Relaxed structures from a DFT study of Pb at the Σ7 (321)[-111] symmetric tilt grain boundary in fcc Al

They can include metastable forms and reference structures, such as a clean host or a free molecule. Learned potentials proposed many of the starting structures, and made any amorphous part.

A slab (207 Al and 1 Pb atoms), relaxed in r2SCAN with the first 28 atoms held:
208
Lattice="9.2253 -4.3147 0 9.2253 8.6294 0 0 0 40.41" pbc="T T F"
Al 3.699 -1.027 18.576
Al 10.617 -1.028 18.576
Al 8.311 3.287 18.576
Al 15.23 3.287 18.576
Al 6.041 -2.307 19.231
Al 3.735 2.008 19.231
Al 10.653 2.007 19.231
Al 8.347 6.322 19.231
Al 5.866 0.366 19.706
Al 12.784 0.365 19.706
Al 10.478 4.68 19.706
Al 17.397 4.68 19.706
Al 3.16 0.007 20.897
Al 10.079 0.006 20.897
Al 7.773 4.321 20.897
Al 14.691 4.321 20.897
Al 10.193 -2.699 21.047
Al 7.887 1.616 21.047
Al 14.806 1.616 21.047
Al 12.5 5.931 21.047
Al 7.665 -1.25 21.427
Al 5.358 3.065 21.427
Al 12.277 3.064 21.427
Al 9.971 7.379 21.427
Al 5.53 0.361 22.353
Al 12.448 0.361 22.353
Al 10.142 4.676 22.353
Al 17.061 4.675 22.353
Al 3.753 0.066 6.524
Al 10.673 0.065 6.523
Al 8.366 4.379 6.522
Al 15.286 4.38 6.521
Al 5.968 -1.53 6.97
Al 3.662 2.785 6.97
Al 10.58 2.784 6.97
Al 8.275 7.1 6.971
Al 8.315 -3.062 7.521
Al 6.009 1.253 7.521
Al 12.927 1.253 7.522
Al 10.621 5.568 7.52
Al 1.376 -0.305 7.89
Al 8.295 -0.305 7.889
Al 5.989 4.01 7.888
Al 12.908 4.01 7.888
Al 10.598 -1.875 8.52
Al 8.291 2.439 8.52
Al 15.21 2.44 8.52
Al 12.904 6.754 8.519
Al 3.691 0.908 9.125
Al 10.61 0.909 9.125
Al 8.303 5.223 9.124
Al 15.221 5.223 9.124
Al 6.012 -0.639 9.644
Al 12.931 -0.639 9.645
Al 10.625 3.677 9.644
Al 17.544 3.676 9.644
Al 8.316 -2.166 10.157
Al 6.01 2.149 10.157
Al 12.929 2.149 10.157
Al 10.623 6.463 10.156
Al 1.39 0.578 10.658
Al 8.308 0.579 10.657
Al 6.002 4.894 10.658
Al 12.921 4.894 10.657
Al 3.713 -0.957 11.199
Al 10.632 -0.957 11.199
Al 8.326 3.358 11.199
Al 15.244 3.359 11.199
Al 6.013 -2.486 11.764
Al 3.707 1.828 11.763
Al 10.626 1.829 11.763
Al 8.32 6.144 11.762
Al 6.015 0.297 12.296
Al 12.935 0.298 12.296
Al 10.628 4.612 12.296
Al 17.547 4.612 12.295
Al 8.321 -1.246 12.822
Al 6.016 3.068 12.821
Al 12.934 3.069 12.821
Al 10.628 7.384 12.822
Al 10.623 -2.796 13.339
Al 8.317 1.519 13.338
Al 15.235 1.52 13.338
Al 12.93 5.834 13.338
Al 3.7 -0.022 13.886
Al 10.62 -0.021 13.885
Al 8.314 4.293 13.885
Al 15.232 4.294 13.885
Al 6.009 -1.553 14.425
Al 3.702 2.762 14.424
Al 10.621 2.762 14.425
Al 8.315 7.078 14.425
Al 8.3 -3.091 14.958
Al 5.993 1.224 14.959
Al 12.912 1.224 14.958
Al 10.606 5.539 14.958
Al 1.398 -0.317 15.501
Al 8.317 -0.316 15.502
Al 6.011 3.999 15.501
Al 12.93 3.999 15.502
Al 10.612 -1.895 15.997
Al 8.305 2.42 15.997
Al 15.224 2.421 15.997
Al 12.918 6.735 15.997
Al 3.678 0.921 16.571
Al 10.597 0.921 16.571
Al 8.29 5.236 16.572
Al 15.21 5.236 16.572
Al 6.022 -0.601 17.06
Al 12.941 -0.602 17.059
Al 10.635 3.714 17.06
Al 17.554 3.713 17.06
Al 8.307 -2.163 17.615
Al 6 2.151 17.616
Al 12.919 2.151 17.614
Al 10.613 6.467 17.614
Al 1.405 0.542 18.345
Al 8.324 0.541 18.346
Al 6.016 4.856 18.348
Al 12.935 4.857 18.348
Al 5.526 -2.399 22.8
Al 3.218 1.916 22.801
Al 10.135 1.915 22.803
Al 7.83 6.229 22.799
Al 3.207 -0.959 23.375
Al 10.125 -0.961 23.373
Al 7.817 3.354 23.377
Al 14.738 3.355 23.374
Al 0.937 0.595 23.797
Al 7.854 0.594 23.801
Al 5.548 4.909 23.801
Al 12.468 4.91 23.796
Al 7.842 -2.136 24.385
Al 5.531 2.177 24.387
Al 12.452 2.177 24.384
Al 10.145 6.492 24.385
Al 5.535 -0.602 24.953
Al 12.449 -0.601 24.957
Al 10.145 3.712 24.955
Al 17.067 3.712 24.954
Al 3.228 0.933 25.456
Al 10.148 0.931 25.454
Al 7.843 5.245 25.453
Al 14.764 5.246 25.45
Al 10.151 -1.856 26.005
Al 7.848 2.453 26.005
Al 14.766 2.455 25.997
Al 12.462 6.769 25.996
Al 0.941 -0.302 26.524
Al 7.862 -0.305 26.528
Al 5.551 4.01 26.529
Al 12.471 4.007 26.521
Al 7.853 -3.075 27.068
Al 5.546 1.236 27.066
Al 12.46 1.234 27.071
Al 10.161 5.551 27.058
Al 5.559 -1.542 27.597
Al 3.249 2.776 27.608
Al 10.171 2.772 27.601
Al 7.865 7.09 27.598
Al 3.26 0.001 28.121
Al 10.168 0.003 28.141
Al 7.871 4.319 28.12
Al 14.789 4.31 28.118
Al 12.483 5.842 28.645
Al 10.169 -2.784 28.662
Al 7.869 1.525 28.671
Al 14.785 1.53 28.654
Al 7.87 -1.246 29.235
Al 5.571 3.063 29.219
Al 12.486 3.062 29.213
Al 10.184 7.371 29.204
Al 5.566 0.286 29.755
Al 12.471 0.286 29.768
Al 10.17 4.593 29.754
Al 17.087 4.598 29.758
Al 5.57 -2.473 30.252
Al 3.259 1.85 30.263
Al 10.163 1.849 30.279
Al 7.871 6.163 30.252
Al 3.259 -0.947 30.754
Al 10.178 -0.937 30.787
Al 7.879 3.372 30.767
Al 14.798 3.374 30.77
Al 0.951 0.597 31.289
Al 5.564 4.928 31.294
Al 12.482 4.923 31.288
Al 7.853 0.599 31.369
Al 7.862 -2.179 31.925
Al 5.556 2.139 31.906
Al 12.465 2.142 31.9
Al 10.162 6.456 31.883
Al 5.52 -0.629 32.452
Al 12.493 -0.605 32.524
Al 10.18 3.727 32.515
Al 17.087 3.719 32.527
Al 3.288 0.929 32.884
Al 10.196 0.945 32.913
Al 7.879 5.295 32.885
Al 14.796 5.263 32.89
Al 10.232 -1.878 33.418
Al 14.761 2.487 33.446
Al 7.862 2.574 33.423
Al 12.454 6.782 33.441
Al 1.026 -0.264 33.895
Al 5.632 4.091 33.904
Al 12.55 4.069 33.898
Pb 7.884 -0.289 34.394

A slab (208 Al and 1 Pb atoms), relaxed in r2SCAN with the first 28 atoms held:
209
Lattice="9.2253 -4.3147 0 9.2253 8.6294 0 0 0 40.41" pbc="T T F"
Al 3.699 -1.027 18.576
Al 10.617 -1.028 18.576
Al 8.311 3.287 18.576
Al 15.23 3.287 18.576
Al 6.041 -2.307 19.231
Al 3.735 2.008 19.231
Al 10.653 2.007 19.231
Al 8.347 6.322 19.231
Al 5.866 0.366 19.706
Al 12.784 0.365 19.706
Al 10.478 4.68 19.706
Al 17.397 4.68 19.706
Al 3.16 0.007 20.897
Al 10.079 0.006 20.897
Al 7.773 4.321 20.897
Al 14.691 4.321 20.897
Al 10.193 -2.699 21.047
Al 7.887 1.616 21.047
Al 14.806 1.616 21.047
Al 12.5 5.931 21.047
Al 7.665 -1.25 21.427
Al 5.358 3.065 21.427
Al 12.277 3.064 21.427
Al 9.971 7.379 21.427
Al 5.53 0.361 22.353
Al 12.448 0.361 22.353
Al 10.142 4.676 22.353
Al 17.061 4.675 22.353
Al 3.75 0.062 6.524
Al 10.67 0.063 6.525
Al 8.363 4.379 6.524
Al 15.281 4.378 6.523
Al 5.965 -1.532 6.97
Al 3.659 2.783 6.972
Al 10.577 2.784 6.973
Al 8.27 7.098 6.972
Al 8.311 -3.063 7.524
Al 6.005 1.25 7.523
Al 12.925 1.251 7.523
Al 10.618 5.566 7.522
Al 1.373 -0.307 7.891
Al 8.291 -0.307 7.89
Al 5.986 4.008 7.89
Al 12.905 4.008 7.89
Al 10.594 -1.877 8.521
Al 8.288 2.438 8.521
Al 15.206 2.438 8.522
Al 12.901 6.752 8.521
Al 3.687 0.907 9.127
Al 10.606 0.907 9.127
Al 8.3 5.221 9.126
Al 15.219 5.222 9.126
Al 6.01 -0.64 9.645
Al 12.929 -0.64 9.645
Al 10.622 3.675 9.645
Al 17.541 3.675 9.645
Al 8.313 -2.167 10.158
Al 6.008 2.148 10.158
Al 12.926 2.148 10.158
Al 10.62 6.462 10.158
Al 1.386 0.577 10.659
Al 8.305 0.577 10.658
Al 5.999 4.892 10.659
Al 12.918 4.892 10.658
Al 3.71 -0.958 11.2
Al 10.629 -0.957 11.199
Al 8.323 3.357 11.2
Al 15.242 3.357 11.199
Al 6.011 -2.487 11.764
Al 3.705 1.829 11.764
Al 10.624 1.828 11.764
Al 8.317 6.143 11.764
Al 6.014 0.297 12.296
Al 12.932 0.297 12.296
Al 10.626 4.611 12.297
Al 17.545 4.612 12.296
Al 8.319 -1.247 12.822
Al 6.013 3.068 12.823
Al 12.932 3.068 12.822
Al 10.625 7.382 12.822
Al 10.621 -2.796 13.339
Al 8.315 1.519 13.339
Al 15.234 1.519 13.339
Al 12.928 5.833 13.339
Al 3.699 -0.022 13.886
Al 10.618 -0.022 13.886
Al 8.312 4.293 13.886
Al 15.231 4.293 13.886
Al 6.007 -1.553 14.426
Al 3.7 2.762 14.426
Al 10.619 2.761 14.426
Al 8.313 7.077 14.426
Al 8.298 -3.091 14.96
Al 5.991 1.225 14.959
Al 12.911 1.224 14.959
Al 10.604 5.538 14.959
Al 1.397 -0.317 15.501
Al 8.316 -0.317 15.502
Al 6.009 3.998 15.501
Al 12.928 3.998 15.502
Al 10.61 -1.895 15.998
Al 8.304 2.42 15.998
Al 15.223 2.42 15.999
Al 12.916 6.734 15.998
Al 3.677 0.922 16.573
Al 10.596 0.921 16.573
Al 8.289 5.236 16.572
Al 15.209 5.236 16.572
Al 6.021 -0.601 17.059
Al 12.941 -0.601 17.059
Al 10.634 3.713 17.061
Al 17.554 3.713 17.061
Al 8.305 -2.163 17.616
Al 6 2.152 17.615
Al 12.919 2.153 17.617
Al 10.612 6.466 17.616
Al 1.404 0.542 18.348
Al 8.322 0.543 18.346
Al 6.016 4.856 18.348
Al 12.935 4.857 18.346
Al 5.525 -2.397 22.801
Al 3.219 1.917 22.801
Al 10.136 1.917 22.8
Al 7.829 6.229 22.801
Al 3.209 -0.958 23.377
Al 10.127 -0.96 23.375
Al 7.819 3.356 23.377
Al 14.739 3.355 23.372
Al 0.939 0.597 23.797
Al 7.856 0.596 23.798
Al 5.549 4.91 23.798
Al 12.469 4.912 23.795
Al 7.843 -2.136 24.387
Al 5.534 2.176 24.385
Al 12.45 2.179 24.381
Al 10.147 6.495 24.38
Al 5.536 -0.602 24.957
Al 12.454 -0.602 24.956
Al 10.147 3.714 24.954
Al 17.066 3.714 24.954
Al 10.151 0.931 25.45
Al 3.234 0.931 25.456
Al 7.843 5.245 25.457
Al 14.765 5.25 25.453
Al 10.158 -1.858 25.999
Al 7.847 2.452 26.003
Al 14.765 2.457 25.996
Al 12.462 6.771 26.002
Al 0.94 -0.302 26.526
Al 7.859 -0.303 26.527
Al 5.552 4.012 26.519
Al 12.47 4.013 26.52
Al 7.851 -3.076 27.073
Al 5.55 1.237 27.067
Al 12.463 1.237 27.061
Al 10.156 5.552 27.06
Al 5.563 -1.537 27.608
Al 3.253 2.776 27.602
Al 10.165 2.766 27.601
Al 7.861 7.093 27.6
Al 3.263 0.003 28.127
Al 10.172 0.001 28.123
Al 7.864 4.311 28.124
Al 14.783 4.322 28.127
Al 14.782 1.533 28.643
Al 10.172 -2.779 28.654
Al 7.873 1.533 28.679
Al 12.48 5.852 28.656
Al 7.876 -1.241 29.223
Al 5.571 3.062 29.211
Al 12.482 3.069 29.204
Al 10.179 7.385 29.211
Al 12.474 0.277 29.741
Al 10.159 4.608 29.724
Al 5.562 0.287 29.774
Al 17.078 4.61 29.767
Al 5.554 -2.456 30.276
Al 3.258 1.843 30.264
Al 10.183 1.844 30.287
Al 7.853 6.176 30.25
Al 3.255 -0.944 30.783
Al 10.18 -0.949 30.775
Al 7.864 3.38 30.798
Al 14.78 3.389 30.767
Al 0.939 0.609 31.294
Al 7.882 0.631 31.341
Al 5.548 4.931 31.274
Al 12.451 4.921 31.306
Al 7.838 -2.171 31.901
Al 5.544 2.134 31.91
Al 12.474 2.137 31.86
Al 10.136 6.463 31.885
Al 10.123 3.731 32.427
Al 5.548 -0.612 32.544
Al 12.484 -0.635 32.498
Al 17.069 3.724 32.53
Al 3.257 0.931 32.896
Al 10.248 0.892 32.937
Al 7.843 5.29 32.88
Al 14.778 5.266 32.925
Al 14.739 2.492 33.433
Al 12.44 6.788 33.442
Al 10.136 -1.879 33.451
Al 7.797 2.521 33.522
Al 1.001 -0.266 33.903
Al 7.933 -0.257 33.907
Al 12.505 4.04 33.907
Al 5.593 4.102 33.886
Pb 10.227 2.691 35.194

A slab (207 Al and 1 Pb atoms), relaxed in r2SCAN with the first 28 atoms held:
208
Lattice="9.2253 -4.3147 0 9.2253 8.6294 0 0 0 40.41" pbc="T T F"
Al 3.699 -1.027 18.576
Al 10.617 -1.028 18.576
Al 8.311 3.287 18.576
Al 15.23 3.287 18.576
Al 6.041 -2.307 19.231
Al 3.735 2.008 19.231
Al 10.653 2.007 19.231
Al 8.347 6.322 19.231
Al 5.866 0.366 19.706
Al 12.784 0.365 19.706
Al 10.478 4.68 19.706
Al 17.397 4.68 19.706
Al 3.16 0.007 20.897
Al 10.079 0.006 20.897
Al 7.773 4.321 20.897
Al 14.691 4.321 20.897
Al 10.193 -2.699 21.047
Al 7.887 1.616 21.047
Al 14.806 1.616 21.047
Al 12.5 5.931 21.047
Al 7.665 -1.25 21.427
Al 5.358 3.065 21.427
Al 12.277 3.064 21.427
Al 9.971 7.379 21.427
Al 5.53 0.361 22.353
Al 12.448 0.361 22.353
Al 10.142 4.676 22.353
Al 17.061 4.675 22.353
Al 3.759 0.044 6.519
Al 8.368 4.376 6.543
Al 15.263 4.363 6.537
Al 10.825 0.113 6.633
Al 5.989 -1.541 6.971
Al 3.709 2.745 6.969
Al 10.581 2.788 7.01
Al 8.251 7.084 6.982
Al 8.311 -3.073 7.519
Al 6.037 1.21 7.529
Al 10.619 5.574 7.518
Al 1.368 -0.305 7.881
Al 8.349 -0.309 7.85
Al 5.988 3.992 7.916
Al 12.905 3.995 7.93
Al 10.601 -1.874 8.527
Al 8.28 2.448 8.531
Al 15.17 2.423 8.532
Al 12.905 6.751 8.51
Al 3.688 0.923 9.118
Al 8.3 5.23 9.141
Al 15.226 5.237 9.135
Al 10.616 0.936 9.168
Al 6.02 -0.64 9.638
Al 12.912 -0.595 9.586
Al 17.53 3.671 9.64
Al 10.619 3.689 9.659
Al 8.322 -2.164 10.149
Al 12.934 2.144 10.115
Al 6.003 2.148 10.162
Al 10.624 6.469 10.156
Al 8.308 0.582 10.649
Al 1.391 0.579 10.653
Al 5.989 4.889 10.658
Al 12.927 4.899 10.668
Al 3.718 -0.958 11.193
Al 10.636 -0.962 11.211
Al 8.324 3.363 11.21
Al 15.242 3.352 11.206
Al 6.02 -2.488 11.768
Al 3.712 1.844 11.75
Al 10.629 1.833 11.777
Al 8.319 6.145 11.772
Al 6.015 0.294 12.296
Al 12.932 0.295 12.291
Al 10.631 4.614 12.305
Al 17.549 4.61 12.293
Al 8.323 -1.246 12.819
Al 6.014 3.069 12.827
Al 12.934 3.06 12.802
Al 10.63 7.383 12.821
Al 10.63 -2.799 13.337
Al 8.318 1.518 13.338
Al 15.236 1.516 13.341
Al 12.929 5.833 13.334
Al 3.704 -0.019 13.877
Al 10.621 -0.023 13.893
Al 8.313 4.294 13.891
Al 15.231 4.293 13.89
Al 6.008 -1.554 14.425
Al 3.704 2.76 14.421
Al 10.622 2.76 14.427
Al 8.318 7.077 14.426
Al 8.303 -3.09 14.954
Al 5.994 1.223 14.963
Al 12.914 1.222 14.953
Al 10.607 5.537 14.962
Al 1.399 -0.317 15.5
Al 8.321 -0.32 15.5
Al 6.012 3.996 15.506
Al 12.931 3.996 15.498
Al 10.613 -1.896 15.994
Al 8.307 2.417 16.002
Al 15.226 2.417 15.997
Al 12.92 6.737 15.993
Al 3.678 0.921 16.57
Al 10.598 0.92 16.574
Al 8.292 5.234 16.573
Al 15.21 5.235 16.572
Al 6.023 -0.602 17.062
Al 12.941 -0.6 17.058
Al 10.636 3.712 17.062
Al 17.555 3.714 17.061
Al 8.307 -2.164 17.614
Al 6.001 2.152 17.618
Al 12.918 2.151 17.616
Al 10.612 6.467 17.614
Al 8.322 0.541 18.348
Al 6.017 4.856 18.348
Al 12.939 4.856 18.347
Al 1.405 0.543 18.352
Al 5.523 -2.397 22.801
Al 3.216 1.913 22.799
Al 10.138 1.917 22.803
Al 7.831 6.231 22.801
Al 3.206 -0.96 23.375
Al 10.126 -0.959 23.376
Al 7.821 3.355 23.375
Al 14.735 3.353 23.375
Al 0.937 0.595 23.801
Al 7.856 0.596 23.797
Al 5.549 4.909 23.796
Al 12.467 4.91 23.8
Al 7.838 -2.135 24.383
Al 5.532 2.177 24.384
Al 12.449 2.178 24.388
Al 10.142 6.49 24.388
Al 12.454 -0.603 24.95
Al 5.535 -0.602 24.956
Al 10.144 3.711 24.962
Al 17.064 3.712 24.952
Al 3.232 0.931 25.452
Al 10.147 0.929 25.455
Al 7.84 5.245 25.457
Al 14.763 5.245 25.451
Al 10.151 -1.859 25.996
Al 7.843 2.455 26.004
Al 14.764 2.456 25.998
Al 12.46 6.767 25.998
Al 0.939 -0.305 26.525
Al 7.861 -0.304 26.521
Al 5.551 4.008 26.524
Al 12.47 4.011 26.529
Al 7.853 -3.082 27.06
Al 5.545 1.233 27.066
Al 12.459 1.232 27.061
Al 10.155 5.549 27.073
Al 5.562 -1.54 27.604
Al 3.249 2.775 27.596
Al 10.161 2.771 27.613
Al 7.863 7.087 27.601
Al 3.256 -0.003 28.119
Al 10.176 -0.003 28.133
Al 7.866 4.313 28.136
Al 14.793 4.319 28.12
Al 10.168 -2.783 28.65
Al 7.866 1.531 28.661
Al 14.784 1.529 28.65
Al 12.481 5.846 28.658
Al 7.877 -1.252 29.207
Al 5.565 3.058 29.216
Al 12.483 3.068 29.205
Al 10.183 7.375 29.217
Al 5.559 0.276 29.759
Al 12.473 0.283 29.76
Al 10.167 4.593 29.775
Al 17.091 4.603 29.75
Al 3.254 1.828 30.24
Al 5.559 -2.476 30.271
Al 10.18 1.842 30.294
Al 7.871 6.17 30.265
Al 3.265 -0.947 30.77
Al 10.182 -0.934 30.791
Al 7.868 3.37 30.793
Al 14.796 3.376 30.762
Al 0.95 0.614 31.289
Al 7.863 0.597 31.295
Al 5.563 4.921 31.281
Al 12.478 4.913 31.306
Al 7.846 -2.182 31.895
Al 5.541 2.114 31.905
Al 12.483 2.146 31.878
Al 10.166 6.454 31.902
Al 12.473 -0.659 32.456
Al 5.545 -0.622 32.529
Al 10.163 3.712 32.53
Al 17.115 3.726 32.509
Al 3.263 0.93 32.887
Al 10.182 0.946 32.947
Al 14.788 5.246 32.909
Al 7.887 5.27 32.902
Al 14.83 2.51 33.404
Al 10.141 -1.849 33.451
Al 7.852 2.456 33.462
Al 12.447 6.796 33.462
Al 7.921 -0.263 33.894
Al 1.017 -0.242 33.904
Al 5.661 4.051 33.868
Al 12.537 4.087 33.93
Pb 12.533 1.215 34.934

A slab (207 Al and 1 Pb atoms), relaxed in r2SCAN with the first 28 atoms held:
208
Lattice="9.2253 -4.3147 0 9.2253 8.6294 0 0 0 40.41" pbc="T T F"
Al 3.699 -1.027 18.576
Al 10.617 -1.028 18.576
Al 8.311 3.287 18.576
Al 15.23 3.287 18.576
Al 6.041 -2.307 19.231
Al 3.735 2.008 19.231
Al 10.653 2.007 19.231
Al 8.347 6.322 19.231
Al 5.866 0.366 19.706
Al 12.784 0.365 19.706
Al 10.478 4.68 19.706
Al 17.397 4.68 19.706
Al 3.16 0.007 20.897
Al 10.079 0.006 20.897
Al 7.773 4.321 20.897
Al 14.691 4.321 20.897
Al 10.193 -2.699 21.047
Al 7.887 1.616 21.047
Al 14.806 1.616 21.047
Al 12.5 5.931 21.047
Al 7.665 -1.25 21.427
Al 5.358 3.065 21.427
Al 12.277 3.064 21.427
Al 9.971 7.379 21.427
Al 5.53 0.361 22.353
Al 12.448 0.361 22.353
Al 10.142 4.676 22.353
Al 17.061 4.675 22.353
Pb 13.501 1.731 6.15
Al 3.762 0.053 6.52
Al 15.271 4.347 6.518
Al 8.383 4.37 6.526
Al 10.771 0.087 6.604
Al 5.979 -1.548 6.963
Al 3.7 2.754 6.968
Al 10.6 2.789 7.01
Al 8.283 7.089 6.985
Al 8.32 -3.072 7.502
Al 6.031 1.22 7.522
Al 10.623 5.58 7.532
Al 1.382 -0.299 7.892
Al 8.325 -0.317 7.858
Al 5.984 3.996 7.904
Al 12.889 4.037 7.993
Al 10.609 -1.876 8.522
Al 8.279 2.438 8.523
Al 12.908 6.768 8.525
Al 15.199 2.431 8.566
Al 3.697 0.914 9.126
Al 8.304 5.221 9.128
Al 15.222 5.224 9.119
Al 10.621 0.928 9.153
Al 6.025 -0.65 9.637
Al 12.917 -0.607 9.603
Al 17.542 3.676 9.642
Al 10.624 3.682 9.661
Al 8.322 -2.166 10.146
Al 6.013 2.137 10.161
Al 12.924 2.136 10.153
Al 10.626 6.467 10.162
Al 8.317 0.581 10.65
Al 5.988 4.885 10.647
Al 1.394 0.58 10.657
Al 12.931 4.904 10.691
Al 3.718 -0.951 11.202
Al 10.633 -0.963 11.212
Al 8.319 3.361 11.203
Al 15.24 3.361 11.214
Al 6.022 -2.484 11.763
Al 3.711 1.845 11.754
Al 10.621 1.833 11.78
Al 8.312 6.144 11.763
Al 6.017 0.298 12.295
Al 12.934 0.293 12.299
Al 10.626 4.615 12.301
Al 17.548 4.616 12.296
Al 8.324 -1.242 12.817
Al 6.014 3.071 12.823
Al 12.933 3.063 12.811
Al 10.627 7.386 12.823
Al 10.63 -2.796 13.339
Al 8.317 1.52 13.34
Al 15.232 1.52 13.341
Al 12.927 5.836 13.344
Al 3.702 -0.017 13.879
Al 10.623 -0.02 13.892
Al 8.31 4.298 13.886
Al 15.232 4.294 13.889
Al 6.007 -1.551 14.424
Al 3.705 2.761 14.425
Al 10.623 2.765 14.426
Al 8.315 7.08 14.423
Al 8.303 -3.087 14.955
Al 5.994 1.227 14.959
Al 12.915 1.227 14.956
Al 10.604 5.541 14.96
Al 1.398 -0.314 15.502
Al 8.32 -0.316 15.5
Al 6.012 4 15.505
Al 12.928 4.002 15.505
Al 10.614 -1.892 15.995
Al 8.306 2.42 15.998
Al 15.225 2.42 15.997
Al 12.918 6.74 15.998
Al 3.679 0.923 16.572
Al 10.599 0.923 16.573
Al 8.29 5.237 16.573
Al 15.209 5.238 16.573
Al 6.022 -0.599 17.06
Al 12.941 -0.599 17.059
Al 10.635 3.715 17.062
Al 17.554 3.715 17.06
Al 8.307 -2.163 17.615
Al 6.002 2.153 17.616
Al 12.919 2.152 17.618
Al 10.612 6.468 17.615
Al 8.324 0.542 18.347
Al 6.018 4.857 18.347
Al 12.937 4.857 18.346
Al 1.405 0.543 18.35
Al 5.523 -2.399 22.801
Al 3.217 1.915 22.801
Al 10.136 1.916 22.799
Al 7.831 6.23 22.8
Al 3.206 -0.96 23.375
Al 10.126 -0.959 23.374
Al 7.818 3.356 23.374
Al 14.739 3.354 23.374
Al 0.937 0.594 23.799
Al 7.855 0.595 23.8
Al 5.549 4.909 23.799
Al 12.469 4.909 23.798
Al 7.839 -2.138 24.383
Al 5.533 2.177 24.385
Al 12.453 2.177 24.384
Al 10.146 6.491 24.385
Al 5.534 -0.602 24.955
Al 12.453 -0.602 24.953
Al 10.146 3.712 24.954
Al 17.065 3.712 24.954
Al 3.231 0.932 25.454
Al 10.151 0.932 25.452
Al 7.844 5.245 25.453
Al 14.763 5.245 25.452
Al 10.155 -1.86 25.999
Al 7.848 2.455 25.999
Al 14.767 2.454 25.999
Al 12.46 6.769 25.999
Al 0.94 -0.305 26.524
Al 7.859 -0.305 26.525
Al 5.552 4.009 26.526
Al 12.472 4.009 26.525
Al 7.852 -3.081 27.067
Al 5.545 1.234 27.068
Al 12.464 1.234 27.068
Al 10.158 5.549 27.067
Al 5.558 -1.542 27.601
Al 3.25 2.774 27.603
Al 10.17 2.774 27.602
Al 7.863 7.087 27.601
Al 3.256 0 28.125
Al 10.176 0 28.125
Al 7.869 4.315 28.123
Al 14.789 4.314 28.125
Al 10.171 -2.786 28.655
Al 7.865 1.53 28.654
Al 14.784 1.529 28.655
Al 12.477 5.844 28.655
Al 7.875 -1.251 29.216
Al 5.568 3.064 29.217
Al 12.487 3.062 29.216
Al 10.181 7.378 29.216
Al 5.55 0.283 29.761
Al 12.47 0.283 29.762
Al 10.163 4.598 29.761
Al 17.082 4.598 29.762
Al 5.558 -2.465 30.262
Al 3.251 1.85 30.262
Al 10.169 1.85 30.262
Al 7.863 6.164 30.26
Al 3.256 -0.939 30.775
Al 10.175 -0.94 30.776
Al 7.868 3.375 30.774
Al 14.788 3.375 30.774
Al 0.938 0.611 31.295
Al 7.856 0.61 31.294
Al 5.551 4.926 31.295
Al 12.469 4.924 31.294
Al 7.84 -2.174 31.9
Al 5.534 2.141 31.9
Al 12.453 2.141 31.901
Al 10.147 6.456 31.899
Al 5.541 -0.602 32.532
Al 12.46 -0.602 32.531
Al 10.153 3.713 32.53
Al 17.072 3.713 32.53
Al 3.252 0.952 32.896
Al 10.17 0.951 32.895
Al 7.864 5.266 32.893
Al 14.782 5.266 32.895
Al 10.132 -1.831 33.45
Al 14.745 2.483 33.449
Al 12.438 6.798 33.448
Al 7.826 2.483 33.45
Al 1.001 -0.236 33.897
Al 7.92 -0.237 33.897
Al 5.616 4.078 33.897
Al 12.531 4.077 33.898
